Relaxed crystal structures

BeCO3 (Pna21), relaxed in r2SCAN:
{"group": "Pna2_1", "cell": {"a": 8.434, "b": 5.397, "c": 4.424}, "sites": [["Be", "4a", 0.0959, 0.0455, 0.992], ["C", "4a", 0.1481, 0.2604, 0.5156], ["O", "4a", 0.0649, 0.1002, 0.3521], ["O", "4a", 0.1104, 0.29, 0.7902], ["O", "4a", 0.2597, 0.3713, 0.3879]]}

BeCO3 (Ama2), relaxed in r2SCAN:
{"group": "Ama2", "cell": {"a": 16.556, "b": 6.078, "c": 6.067}, "sites": [["Be", "4a", 0, 0, 0], ["Be", "8c", 0.165, 0.8981, 0.1047], ["C", "8c", 0.0824, 0.1986, 0.3032], ["C", "4b", 0.25, 0.1816, 0.8855], ["O", "8c", 0.0827, 0.0457, 0.1485], ["O", "8c", 0.0161, 0.2924, 0.3433], ["O", "8c", 0.1484, 0.2385, 0.3983], ["O", "4b", 0.25, 0.0319, 0.0432], ["O", "8c", 0.1823, 0.2474, 0.8164]]}

BeCO3 (P42/mbc), relaxed in r2SCAN:
{"group": "P4_2/mbc", "cell": {"a": 8.542, "c": 5.635}, "sites": [["Be", "8g", 0.2055, 0.7055, 0.25], ["C", "8h", 0.4555, 0.7577, 0], ["O", "8h", 0.3019, 0.7424, 0], ["O", "16i", 0.5229, 0.7643, 0.1988]]}

BeCO3 (I41/acd), relaxed in r2SCAN:
{"group": "I4_1/acd", "origin": 2, "cell": {"a": 8.575, "c": 11.208}, "sites": [["Be", "16f", 0.7128, 0.9628, 0.125], ["C", "16e", 0.9636, 0, 0.25], ["O", "16e", 0.8098, 0, 0.25], ["O", "32g", 0.0312, 0.0049, 0.1501]]}
